Relaxed structures from a DFT study of gaseous OsI2; name: osmium diiodide

They can include metastable forms and fragments. An ion may have rearranged or come apart. Learned potentials proposed many of the starting structures.

The neutral form of OsI2 (2 I and 1 Os atoms, quintet), relaxed in ωB97X-D3(BJ):
3
pbc="F F F"
Os 0 0 0
I -1.161 1.415 1.725
I 1.161 -1.415 -1.724

The cation of OsI2 (2 I and 1 Os atoms, charge +1, sextet), relaxed in ωB97X-D3(BJ):
3
pbc="F F F"
Os -0.49 -0.289 -0.091
I -0.824 1.454 1.635
I 1.314 -1.165 -1.544

The anion of OsI2 (2 I and 1 Os atoms, charge -1, quartet), relaxed in ωB97X-D3(BJ):
3
pbc="F F F"
Os 0.001 0.001 0
I -1.179 1.451 1.766
I 1.178 -1.451 -1.766
